Relaxed point defects in HfTa5C5 (C2/m)

Each is one defect in a periodic cell, named by the atoms that it adds and removes. Nearby atoms may have rearranged, and its site needn't be the most stable one. Unless it was free, the lattice is the bulk crystal's, which may come from another functional.

Ge in place of one Hf atom (C30GeHf5Ta30), relaxed in r2SCAN:
66
Lattice="-2.9816 6.7561 -5.9516 -5.9633 0 -11.9032 -9.9573 0 0.0084" pbc="T T T"
C -12.922 4.508 -15.837
Ta -14.92 4.51 -14.873
Ta -7.004 2.269 -13.888
C -16.913 4.512 -13.899
Ta -11.987 4.504 -13.866
Ta -13.891 2.252 -12.874
C -8.896 2.251 -12.894
C -13.886 4.505 -12.892
Ta -8.913 4.504 -12.869
Ge -15.916 0.002 -11.894
C -10.938 0.002 -11.898
C -15.917 2.155 -11.893
Hf -10.938 2.253 -11.898
Hf -15.917 4.507 -11.893
C -10.938 4.506 -11.898
Ta -12.966 0.002 -10.926
C -7.978 0.002 -10.909
C -12.98 2.251 -10.902
Ta -7.985 2.252 -10.922
Ta -12.963 4.504 -10.926
C -7.99 4.505 -10.903
Ta -9.917 0.002 -9.914
C -4.993 0.002 -9.94
Ta -14.872 2.269 -9.908
C -9.941 2.253 -9.886
Ta -9.889 4.504 -9.929
C -4.963 4.512 -9.896
Ta -6.961 0.002 -8.934
Ta -11.938 2.251 -8.921
Ta -6.957 4.509 -8.923
C -8.952 0.002 -7.96
C -8.954 4.508 -7.958
Ta -4.02 0.002 -7.918
C -13.932 2.248 -7.948
Ta -9.005 2.257 -7.915
Ta -4.023 4.492 -7.936
Ta -10.912 0.002 -6.918
C -5.921 0.002 -6.946
C -10.904 2.255 -6.941
Ta -5.931 2.256 -6.917
Ta -10.91 4.508 -6.922
C -5.914 4.509 -6.942
C -12.935 0.002 -5.942
Hf -7.957 0.002 -5.946
Hf -12.935 2.254 -5.942
C -7.956 2.255 -5.946
Hf -7.956 4.507 -5.946
C -12.935 4.606 -5.942
Ta -5.001 0.002 -4.973
Ta -9.982 2.256 -4.975
C -5.009 2.255 -4.952
C -9.999 4.509 -4.95
Ta -5.003 4.508 -4.97
C -9.992 0.002 -4.946
Ta -11.893 0.002 -3.974
Ta -6.908 2.257 -3.977
Ta -11.89 4.492 -3.956
C -6.961 0.002 -3.932
C -1.981 2.248 -3.944
Ta -8.952 0.002 -2.958
Ta -3.975 2.251 -2.971
C -10.919 0.002 -1.952
Ta -5.996 0.002 -1.978
C -5.972 2.253 -2.007
C -7.936 0.002 -0.983
Ta -2.947 0.002 -0.965

Ge in place of one Ta atom (C30GeHf6Ta29), relaxed in r2SCAN:
66
Lattice="-2.9816 6.7561 -5.9516 -5.9633 0 -11.9032 -9.9573 0 0.0084" pbc="T T T"
Ta -17.814 4.555 -15.881
C -12.921 4.513 -15.844
Ta -14.918 4.497 -14.871
Ta -6.994 2.257 -13.877
C -16.916 4.513 -13.898
Ta -12.022 4.555 -13.862
Ta -13.898 2.253 -12.879
C -8.907 2.271 -12.908
C -13.889 4.498 -12.884
Ta -8.892 4.546 -12.834
C -5.964 2.238 -11.883
Hf -10.942 2.276 -11.914
C -10.934 4.522 -11.916
Hf -5.956 4.485 -11.885
C -8.058 0.002 -10.975
Ta -8.006 2.215 -10.966
Ta -12.9 0.002 -10.946
C -12.966 2.262 -10.907
Ta -12.957 4.507 -10.912
C -7.99 4.49 -10.891
C -14.857 0.002 -9.884
Ta -9.952 0.002 -9.942
Ta -14.833 2.205 -9.929
C -9.939 2.248 -9.893
Ta -9.903 4.504 -9.923
C -4.958 4.489 -9.886
Ge -6.958 0.001 -8.926
Ta -11.937 2.263 -8.919
Ta -6.958 4.455 -8.924
C -9.015 0.002 -7.956
C -8.958 4.489 -7.962
Ta -3.964 0.002 -7.906
C -13.934 2.247 -7.946
Ta -9.04 2.205 -7.91
Ta -4.013 4.504 -7.925
C -5.926 4.49 -6.957
Ta -10.973 0.002 -6.894
C -5.858 0.002 -6.873
Ta -5.91 2.215 -6.882
C -10.907 2.262 -6.933
Ta -10.916 4.507 -6.928
C -7.952 2.238 -5.965
Hf -7.96 4.485 -5.963
Hf -7.958 0.002 -5.927
C -2.973 0.002 -5.917
Hf -2.974 2.276 -5.933
C -2.982 4.522 -5.931
Ta -9.975 2.253 -4.96
C -9.984 4.498 -4.955
Ta -5.024 4.545 -5.014
C -10.001 0.002 -4.94
Ta -4.957 0.002 -4.909
C -5.009 2.271 -4.94
Ta -11.889 0.002 -3.953
Ta -6.922 2.257 -3.971
C -6.954 0.002 -3.939
C -1.976 2.272 -3.934
Ta -8.955 0.002 -2.968
Ta -3.976 2.306 -2.972
C -10.955 0.002 -1.997
Ta -6.021 0.002 -1.983
C -5.977 2.272 -2.011
C -7.909 0.002 -0.997
Ta -2.995 0.002 -1.035
Hf -9.952 0.002 -0.009
C -4.98 0.002 -0.027

Ge in place of one C atom (C29GeHf6Ta30), relaxed in r2SCAN:
66
Lattice="-2.9816 6.7561 -5.9516 -5.9633 0 -11.9032 -9.9573 0 0.0084" pbc="T T T"
C -12.933 4.506 -15.84
Ta -14.921 4.487 -14.873
C -16.919 4.487 -13.907
Ta -11.989 4.499 -13.872
C -8.912 2.197 -12.895
Ta -13.908 2.255 -12.872
C -13.884 4.497 -12.889
Ta -8.92 4.329 -12.844
Hf -10.957 2.241 -11.894
C -5.964 2.249 -11.905
C -10.943 4.495 -11.897
Hf -5.966 4.506 -11.906
C -8.034 0 -10.958
Ta -12.956 0 -10.95
Ta -7.977 2.247 -10.907
C -12.982 2.254 -10.907
Ta -12.971 4.49 -10.919
C -7.998 4.483 -10.89
Ta -9.935 0 -9.929
C -4.965 0 -9.904
Ta -14.874 2.247 -9.926
C -9.951 2.251 -9.889
Ta -9.909 4.495 -9.922
C -4.968 4.5 -9.89
Ta -7.065 0 -9.092
Ta -11.939 2.269 -8.921
Ta -6.971 4.508 -8.933
Ta -13.688 0 -8.058
C -8.962 0 -7.968
C -13.937 2.269 -7.956
C -8.964 4.5 -7.95
Ta -9.007 2.257 -7.92
Ta -4.015 4.514 -7.928
Ge -5.863 0 -6.975
Ta -10.919 0 -6.925
C -10.902 2.259 -6.937
Ta -5.939 2.427 -6.892
Ta -10.926 4.501 -6.92
C -5.931 4.559 -6.943
Hf -2.985 2.25 -5.954
C -2.983 4.507 -5.954
C -12.92 0 -5.94
Hf -8.069 0 -5.883
C -7.961 2.261 -5.946
Hf -7.975 4.515 -5.943
Ta -9.989 2.266 -4.968
C -10 4.502 -4.956
Ta -4.996 4.509 -4.956
C -10.016 0 -4.928
C -5.017 2.273 -4.938
Ta -4.904 0 -4.738
Ta -11.9 0 -3.974
Ta -6.927 2.261 -3.97
Ta -11.892 4.509 -3.975
C -6.973 0 -3.923
C -1.986 2.257 -3.939
Ta -8.963 0 -2.951
Ta -3.989 2.248 -2.982
C -10.957 0 -2.007
Ta -6.026 0 -1.962
Ta -1.034 2.242 -1.977
C -5.982 2.257 -1.999
C -7.933 0 -0.998
Ta -2.965 0 -0.984
Hf -9.951 0 -0.011
C -4.988 0 -0.001
